Relaxed structures: Pmn21 TaIrTe4(001) on P6/mmm LaGa2(10-11)

3 cells of TaIrTe4(001) on 6 of LaGa2(10-11), with [100] along [10-1-2]; the film is strained by +2.5% and +1.3% in the plane and −1.5% along its normal. The learned potential PET-MAD placed the film on the substrate, for up to three pairs of terminations. DFT then relaxed up to 6 Å on each side of the interface, with the rest of the substrate held and the rest of the film rigid, and the same atoms of each slab alone.

The interface (60 Ga, 12 Ir, 30 La, 12 Ta and 48 Te atoms), relaxed in r2SCAN+rVV10:
162
Lattice="0 11.5969 0 -12.8494 0 0 0 0 38.4" pbc="T T F"
Ga -10.714 4.109 6.917
Ga -6.431 4.109 6.917
Ga -2.148 4.109 6.917
Ga -8.573 9.908 6.917
Ga -4.29 9.908 6.917
Ga -0.006 9.908 6.917
La -8.571 1.901 7.16
La -4.288 1.901 7.16
La -0.004 1.901 7.16
La -10.712 7.7 7.16
La -6.429 7.7 7.16
La -2.146 7.7 7.16
Ga -8.573 5.195 7.569
Ga -4.29 5.195 7.569
Ga -0.006 5.195 7.569
Ga -10.714 10.993 7.569
Ga -6.431 10.993 7.569
Ga -2.148 10.993 7.569
Ga -10.713 1.163 9.423
Ga -6.43 1.163 9.423
Ga -2.147 1.163 9.423
Ga -8.572 6.962 9.423
Ga -4.288 6.962 9.423
Ga -0.005 6.962 9.423
La -10.703 4.467 10.072
La -6.42 4.467 10.072
La -2.137 4.467 10.072
La -12.845 10.266 10.072
La -8.562 10.266 10.072
La -4.279 10.266 10.072
Ga -8.572 1.968 10.409
Ga -4.288 1.968 10.409
Ga -0.005 1.968 10.409
Ga -10.713 7.766 10.409
Ga -6.43 7.766 10.409
Ga -2.147 7.766 10.409
Ga -8.566 3.556 12.327
Ga -4.283 3.556 12.327
Ga 0 3.556 12.327
Ga -10.708 9.355 12.327
Ga -6.425 9.355 12.327
Ga -2.142 9.355 12.327
La -10.708 1.053 12.802
La -6.425 1.053 12.802
La -2.142 1.053 12.802
La -8.566 6.851 12.802
La -4.283 6.851 12.802
La 0 6.851 12.802
Ga -10.708 4.347 13.277
Ga -6.425 4.347 13.277
Ga -2.142 4.347 13.277
Ga -8.566 10.146 13.277
Ga -4.283 10.146 13.277
Ga 0 10.146 13.277
Ga -12.829 0.125 15.194
Ga -8.578 0.148 15.175
Ga -4.297 0.132 15.162
Ga -10.705 5.913 15.202
Ga -6.432 5.911 15.203
Ga -2.129 5.952 15.15
La -12.823 3.409 15.614
La -4.317 3.411 15.572
La -10.704 9.183 15.637
La -6.414 9.197 15.644
La -2.14 9.235 15.625
La -8.578 3.406 15.659
Ga -6.448 0.884 16.142
Ga -2.133 0.957 16.077
Ga -12.845 6.682 16.149
Ga -8.57 6.687 16.148
Ga -4.277 6.668 16.133
Ga -10.7 0.84 16.221
Ga -6.434 2.543 17.94
Ga -2.126 2.606 17.927
Ga -12.84 8.381 17.917
Ga -4.286 8.376 17.902
Ga -10.677 2.509 18.029
Ga -8.589 8.355 17.972
La -4.259 0.029 18.388
La -2.148 5.866 18.508
La -0.127 0.057 18.6
Ga -4.272 3.581 18.608
La -10.603 5.877 18.637
La -6.464 5.897 18.603
Ga -12.806 3.578 18.696
Ga -10.718 9.441 18.744
Ga -6.476 9.377 18.746
La -8.543 0.111 18.815
Ga -2.139 9.25 18.779
Ga -8.533 3.481 18.941
Te -5.365 8.164 21.069
Te -5.242 4.313 21.183
Te -11.434 8.157 21.214
Te -11.232 0.426 21.265
Te -5.221 0.46 21.335
Te -11.529 4.276 21.29
Te -1.916 10.02 21.559
Te -1.925 2.366 21.678
Te -1.916 6.224 21.726
Te -8.381 2.421 21.808
Te -8.343 6.215 21.808
Te -8.357 10.102 21.831
Ta -4.568 6.3 23.004
Ta -4.549 9.909 23.021
Ta -0.419 0.432 23.087
Ir -10.762 2.375 23.081
Ta -4.534 2.502 23.101
Ir -10.75 6.247 23.086
Ir -10.736 10.079 23.085
Ir -7.148 0.442 23.162
Ir -7.11 4.305 23.206
Ir -7.096 8.168 23.162
Ta -0.385 8.175 23.17
Ta -0.451 4.247 23.252
Te -9.5 0.441 24.437
Te -3.066 0.387 24.406
Te -9.537 4.309 24.448
Te -9.499 8.157 24.44
Te -3.051 4.358 24.543
Te -2.994 8.151 24.487
Te -6.389 6.25 24.943
Te -6.387 10.098 24.927
Te -12.605 2.29 25.041
Te -6.41 2.369 24.969
Te -12.585 6.239 25.037
Te -12.619 10.125 24.997
Te -2.464 2.367 27.84
Te -2.464 6.232 27.84
Te -2.464 10.098 27.84
Te -9.128 2.368 27.884
Te -9.128 6.234 27.884
Te -9.128 10.1 27.884
Te -5.751 0.432 28.313
Te -5.751 4.298 28.313
Te -5.751 8.164 28.313
Te -12.204 0.438 28.481
Te -12.204 4.304 28.481
Te -12.204 8.169 28.481
Ir -9.794 0.434 29.683
Ta -3.14 0.432 29.692
Ir -9.794 4.3 29.683
Ta -3.14 4.298 29.692
Ir -9.794 8.165 29.683
Ta -3.14 8.163 29.692
Ta -7.272 2.368 29.774
Ir -0.609 2.372 29.817
Ta -7.272 6.233 29.774
Ir -0.609 6.237 29.817
Ta -7.272 10.099 29.774
Ir -0.609 10.103 29.817
Te -11.047 2.371 31.059
Te -11.047 6.237 31.059
Te -11.047 10.102 31.059
Te -4.656 2.371 31.169
Te -4.656 6.236 31.169
Te -4.656 10.102 31.169
Te -7.929 0.435 31.637
Te -1.313 0.441 31.612
Te -7.929 4.3 31.637
Te -1.313 4.306 31.612
Te -7.929 8.166 31.637
Te -1.313 8.172 31.612

The strained slab of Pmn21 TaIrTe4(001) alone (12 Ir, 12 Ta and 48 Te atoms), relaxed in r2SCAN+rVV10:
72
Lattice="0 11.5969 0 -12.8494 0 0 0 0 24" pbc="T T F"
Te -5.206 0.468 6.773
Te -5.205 4.333 6.774
Te -5.204 8.2 6.774
Te -11.387 0.469 6.907
Te -11.387 4.334 6.907
Te -11.387 8.2 6.907
Te -1.879 2.401 7.319
Te -1.879 6.267 7.319
Te -1.879 10.133 7.319
Te -8.284 2.402 7.414
Te -8.284 6.268 7.414
Te -8.284 10.133 7.414
Ta -4.521 2.4 8.64
Ta -4.521 6.265 8.64
Ta -4.521 10.135 8.64
Ir -10.674 2.4 8.692
Ir -10.674 6.266 8.691
Ir -10.674 10.132 8.691
Ir -7.033 0.468 8.754
Ta -0.366 0.47 8.816
Ir -7.033 4.334 8.754
Ta -0.366 4.337 8.816
Ir -7.032 8.199 8.754
Ta -0.366 8.201 8.817
Te -9.418 0.468 10.027
Te -9.418 4.334 10.026
Te -9.417 8.2 10.026
Te -3.001 0.468 10.103
Te -3.001 4.333 10.103
Te -3.001 8.199 10.101
Te -6.343 2.401 10.558
Te -6.342 6.267 10.558
Te -6.343 10.132 10.558
Te -12.512 2.402 10.668
Te -12.511 6.268 10.669
Te -12.512 10.133 10.668
Te -9.197 2.404 13.411
Te -2.533 2.402 13.367
Te -9.197 6.269 13.411
Te -2.533 6.268 13.367
Te -9.197 10.135 13.411
Te -2.533 10.133 13.367
Te -5.82 0.468 13.84
Te -5.82 4.333 13.84
Te -5.82 8.199 13.84
Te -12.273 0.474 14.008
Te -12.273 4.339 14.008
Te -12.273 8.205 14.008
Ir -9.863 0.47 15.21
Ta -3.209 0.467 15.22
Ir -9.863 4.335 15.21
Ta -3.209 4.333 15.22
Ir -9.863 8.201 15.21
Ta -3.209 8.199 15.22
Ta -7.341 2.403 15.301
Ir -0.678 2.407 15.344
Ta -7.341 6.269 15.301
Ir -0.678 6.273 15.344
Ta -7.341 10.134 15.301
Ir -0.678 10.139 15.344
Te -11.116 2.406 16.587
Te -11.116 6.272 16.587
Te -11.116 10.137 16.587
Te -4.725 2.406 16.696
Te -4.725 6.272 16.696
Te -4.725 10.137 16.696
Te -1.382 0.476 17.139
Te -1.382 4.341 17.139
Te -1.382 8.207 17.139
Te -7.998 0.47 17.164
Te -7.998 4.336 17.164
Te -7.998 8.201 17.164
